Relaxed crystal structures

La2PuO6 (Immm), relaxed in r2SCAN:
{"group": "Immm", "cell": {"a": 4.022, "b": 5.562, "c": 11.383}, "sites": [["La", "4i", 0, 0, 0.3386], ["Pu", "2a", 0, 0, 0], ["O", "4h", 0, 0.2792, 0.5], ["O", "8l", 0, 0.2335, 0.147]]}

La4Ni3O10 (Cmce), relaxed in r2SCAN:
{"group": "Cmce", "cell": {"a": 5.407, "b": 27.87, "c": 5.498}, "sites": [["La", "8f", 0, 0.0677, 0.4984], ["La", "8f", 0, 0.1986, 0.4898], ["Ni", "4a", 0, 0, 0], ["Ni", "8f", 0, 0.1386, 0.998], ["O", "8e", 0.25, 0.0099, 0.25], ["O", "8e", 0.25, 0.1322, 0.25], ["O", "8e", 0.25, 0.3536, 0.25], ["O", "8f", 0, 0.0675, 0.9372], ["O", "8f", 0, 0.2162, 0.0409]]}

La3TaReO10 (Cm), relaxed in r2SCAN:
{"group": "Cm", "cell": {"a": 7.843, "b": 7.861, "c": 7.409, "beta": 113.11}, "sites": [["La", "2a", 0, 0, 0], ["La", "4b", -0.0224, 0.2541, 0.4735], ["Re", "2a", 0.3315, 0, 0.7781], ["Ta", "2a", 0.6264, 0, 0.1734], ["O", "2a", 0.0673, 0, 0.6916], ["O", "2a", 0.8932, 0, 0.2647], ["O", "2a", 0.3099, 0, 0.507], ["O", "2a", 0.6399, 0, 0.4475], ["O", "2a", 0.34, 0, 0.0467], ["O", "2a", 0.6137, 0, 0.8994], ["O", "4b", 0.3423, 0.2327, 0.7596], ["O", "4b", 0.6258, 0.2482, 0.2092]]}
